Relaxed structures: P42/mnm GeO2(110) on Fm-3m CrN(100)

2 cells of GeO2(110) on 2 of CrN(100), with [001] along [01-1]; the film is strained by +0.3% and −4.0% in the plane and +0.1% along its normal. The learned potential PET-MAD placed the film on the substrate, for up to three pairs of terminations. DFT then relaxed up to 6 Å on each side of the interface, with the rest of the substrate held and the rest of the film rigid, and the same atoms of each slab alone.

The interface (44 Cr, 24 Ge, 44 N and 48 O atoms), relaxed in r2SCAN+rVV10:
160
Lattice="0 5.7655 0 -5.9706 0 0 0 0 56" pbc="T T F"
N -4.478 0.397 7.578
N -1.493 0.397 7.578
Cr -2.985 1.839 7.578
Cr 0 1.839 7.578
N -4.478 3.28 7.578
N -1.493 3.28 7.578
Cr -2.985 4.721 7.578
Cr 0 4.721 7.578
Cr -4.478 0.502 9.65
Cr -1.493 0.502 9.65
N -2.985 1.943 9.65
N 0 1.943 9.65
Cr -4.478 3.385 9.65
Cr -1.493 3.385 9.65
N -2.985 4.826 9.65
N 0 4.826 9.65
N -4.478 0.606 11.723
N -1.493 0.606 11.723
Cr -2.985 2.048 11.723
Cr 0 2.048 11.723
N -4.478 3.489 11.723
N -1.493 3.489 11.723
Cr -2.985 4.93 11.723
Cr 0 4.93 11.723
Cr -4.478 0.711 13.795
Cr -1.493 0.711 13.795
N -2.985 2.152 13.795
N 0 2.152 13.795
Cr -4.478 3.593 13.795
Cr -1.493 3.593 13.795
N -2.985 5.035 13.795
N 0 5.035 13.795
N -4.478 0.815 15.867
N -1.493 0.815 15.867
Cr -2.985 2.256 15.867
Cr 0 2.256 15.867
N -4.478 3.698 15.867
N -1.493 3.698 15.867
Cr -2.985 5.139 15.867
Cr 0 5.139 15.867
Cr -4.478 0.919 17.94
Cr -1.493 0.919 17.94
N -2.985 2.361 17.94
N 0 2.361 17.94
Cr -4.478 3.802 17.94
Cr -1.493 3.802 17.94
N -2.985 5.244 17.94
N 0 5.244 17.94
N -4.478 1.024 20.012
N -1.493 1.024 20.012
Cr -2.985 2.465 20.012
Cr 0 2.465 20.012
N -4.478 3.906 20.012
N -1.493 3.906 20.012
Cr -2.985 5.348 20.012
Cr 0 5.348 20.012
Cr -4.478 1.128 22.084
Cr -1.493 1.128 22.084
N -2.985 2.57 22.084
N 0 2.57 22.084
Cr -4.478 4.011 22.084
Cr -1.493 4.011 22.084
N -2.985 5.452 22.084
N 0 5.452 22.084
N -4.479 1.231 24.13
N -1.491 1.231 24.13
Cr 0 2.67 24.139
N -4.478 4.115 24.131
N -1.492 4.115 24.131
Cr -2.985 2.661 24.168
Cr -2.985 5.541 24.162
Cr 0 5.551 24.16
Cr -4.472 1.328 26.241
Cr -1.497 1.328 26.241
N -5.97 2.772 26.229
N -2.985 2.786 26.225
Cr -4.468 4.225 26.236
Cr -1.501 4.225 26.236
N -5.97 5.67 26.236
N -2.985 5.669 26.228
N -4.491 1.443 28.23
N -1.477 1.443 28.23
Cr -5.97 2.875 28.168
N -4.497 4.309 28.232
N -1.472 4.309 28.232
Cr -2.984 2.877 28.336
Cr -5.97 5.746 28.31
Cr -2.984 5.763 28.338
O -2.979 2.873 30.299
O -2.982 5.755 30.319
Ge -0.001 5.763 31.392
Ge -2.987 1.443 31.459
O -4.822 1.499 31.452
O -1.152 1.498 31.45
O -4.822 4.26 31.454
Ge -2.987 4.304 31.459
O -1.152 4.261 31.453
Ge -0.001 2.879 31.748
O -2.99 2.873 32.748
O -2.979 5.755 32.726
O -0.001 5.757 33.386
O -5.967 2.878 33.505
O -4.154 1.436 34.648
O -1.819 1.434 34.647
Ge -2.985 2.879 34.633
O -4.154 4.322 34.648
O -1.819 4.325 34.648
Ge -2.987 5.762 34.614
Ge -0.001 1.41 34.671
Ge -0.001 4.344 34.672
O -5.969 2.877 35.869
O -5.969 5.76 35.869
O -2.982 2.877 36.543
O -2.982 5.759 36.543
O -4.804 1.44 37.76
Ge -2.983 1.435 37.763
O -1.161 1.432 37.763
Ge -5.968 2.876 37.763
O -4.804 4.323 37.76
Ge -2.983 4.318 37.763
O -1.161 4.314 37.763
Ge -5.968 5.759 37.763
O -2.983 2.877 38.982
O -2.983 5.76 38.982
O -5.967 2.877 39.656
O -5.967 5.759 39.656
Ge -5.968 1.435 40.875
O -4.146 1.432 40.876
O -1.819 1.44 40.872
Ge -2.983 2.876 40.876
Ge -5.968 4.318 40.875
O -4.146 4.314 40.876
O -1.819 4.323 40.872
Ge -2.983 5.759 40.876
O -5.969 2.877 42.094
O -5.969 5.76 42.094
O -2.982 2.877 42.768
O -2.982 5.759 42.768
Ge -2.983 1.435 43.923
Ge -2.983 4.317 43.923
O -4.793 1.435 43.988
O -1.173 1.435 43.993
O -4.793 4.318 43.988
O -1.173 4.318 43.993
Ge -5.968 2.876 44.057
Ge -5.968 5.758 44.057
O -2.985 2.876 45.172
O -2.985 5.759 45.172
O -5.966 2.875 45.922
O -5.966 5.758 45.922
Ge -2.981 2.876 46.95
Ge -2.981 5.759 46.95
Ge -5.966 1.436 47.314
O -4.095 1.436 47.267
O -1.866 1.436 47.262
Ge -5.966 4.318 47.314
O -4.095 4.318 47.267
O -1.866 4.319 47.262
O -5.968 2.877 48.383
O -5.968 5.76 48.383

The strained slab of P42/mnm GeO2(110) alone (24 Ge and 48 O atoms), relaxed in r2SCAN+rVV10:
72
Lattice="0 5.7655 0 -5.9706 0 0 0 0 32" pbc="T T F"
O -2.929 0.004 6.926
O -2.929 2.887 6.926
Ge -2.929 1.446 7.989
Ge -2.929 4.328 7.988
O -4.795 1.446 8.068
O -1.062 1.446 8.069
O -4.795 4.328 8.068
O -1.062 4.328 8.069
Ge -5.914 0.004 8.368
Ge -5.914 2.887 8.368
O -2.929 0.004 9.393
O -2.929 2.887 9.393
O -5.913 0.004 10.146
O -5.914 2.887 10.146
Ge -2.929 0.004 11.251
O -4.104 1.445 11.329
O -1.753 1.445 11.327
Ge -2.929 2.887 11.251
O -4.104 4.328 11.329
O -1.753 4.328 11.327
Ge -5.914 1.445 11.393
Ge -5.914 4.328 11.393
O -5.914 0.004 12.551
O -5.914 2.887 12.551
O -2.927 0.004 13.225
O -2.927 2.887 13.225
Ge -5.913 0.003 14.444
O -4.749 1.45 14.441
Ge -2.928 1.446 14.444
O -1.106 1.442 14.444
Ge -5.913 2.886 14.444
O -4.749 4.333 14.441
Ge -2.928 4.328 14.444
O -1.106 4.324 14.444
O -2.929 0.004 15.663
O -2.929 2.887 15.663
O -5.912 0.004 16.337
O -5.912 2.887 16.337
Ge -2.928 0.003 17.557
Ge -5.913 1.446 17.557
O -4.092 1.442 17.557
O -1.764 1.45 17.554
Ge -2.928 2.886 17.557
Ge -5.913 4.328 17.557
O -4.092 4.324 17.557
O -1.764 4.333 17.554
O -5.914 0.004 18.775
O -5.914 2.887 18.775
O -2.927 0.004 19.449
O -2.927 2.887 19.449
Ge -2.928 1.445 20.605
Ge -2.928 4.327 20.605
Ge -5.914 0.003 20.738
O -4.738 1.445 20.669
O -1.119 1.445 20.674
Ge -5.914 2.886 20.738
O -4.738 4.328 20.669
O -1.119 4.328 20.674
O -2.93 0.004 21.853
O -2.93 2.886 21.853
O -5.911 0.002 22.603
O -5.911 2.885 22.603
Ge -2.927 0.003 23.631
Ge -2.927 2.886 23.631
O -4.04 1.446 23.949
O -1.812 1.446 23.944
O -4.04 4.328 23.949
O -1.812 4.329 23.944
Ge -5.912 1.446 23.995
Ge -5.912 4.328 23.995
O -5.913 0.005 25.065
O -5.913 2.887 25.065
